Relaxed structures from a DFT study of gaseous HfCl2(OEt); name: dichloro(ethoxo)hafnium

They can include metastable forms and fragments. An ion may have rearranged or come apart. Learned potentials proposed many of the starting structures.

The neutral form of HfCl2(OEt) (2 C, 2 Cl, 5 H, 1 Hf and 1 O atoms, doublet), relaxed in ωB97X-D3(BJ):
11
pbc="F F F"
Hf -2.366 -0.221 0.329
Cl -3.762 -2.091 0.629
Cl -3.15 1.988 0.138
C 1.502 0.698 -0.37
C 0.897 -0.617 0.088
O -0.505 -0.508 0.212
H 1.283 1.491 0.348
H 1.095 0.988 -1.342
H 2.587 0.602 -0.463
H 1.116 -1.416 -0.627
H 1.303 -0.914 1.059

The cation of HfCl2(OEt) (2 C, 2 Cl, 5 H, 1 Hf and 1 O atoms, charge +1, singlet), relaxed in ωB97X-D3(BJ):
11
pbc="F F F"
Hf -0.078 -0.948 -2.249
Cl 1.399 0.569 -3.095
Cl -2.194 -0.638 -3.039
C 0.32 0.863 1.2
C -0.102 -0.573 0.994
O -0.064 -0.904 -0.42
H 1.337 1.03 0.838
H 0.297 1.09 2.267
H -0.362 1.549 0.693
H -1.124 -0.76 1.325
H 0.571 -1.277 1.485

The anion of HfCl2(OEt) (2 C, 2 Cl, 5 H, 1 Hf and 1 O atoms, charge -1, singlet), relaxed in ωB97X-D3(BJ):
11
pbc="F F F"
Hf -2.382 -0.222 0.333
Cl -3.783 -2.156 0.634
Cl -3.053 2.08 0.148
C 1.486 0.706 -0.346
C 0.884 -0.633 0.059
O -0.493 -0.542 0.212
H 1.27 1.461 0.415
H 1.048 1.042 -1.29
H 2.572 0.625 -0.467
H 1.118 -1.39 -0.702
H 1.334 -0.971 1.004
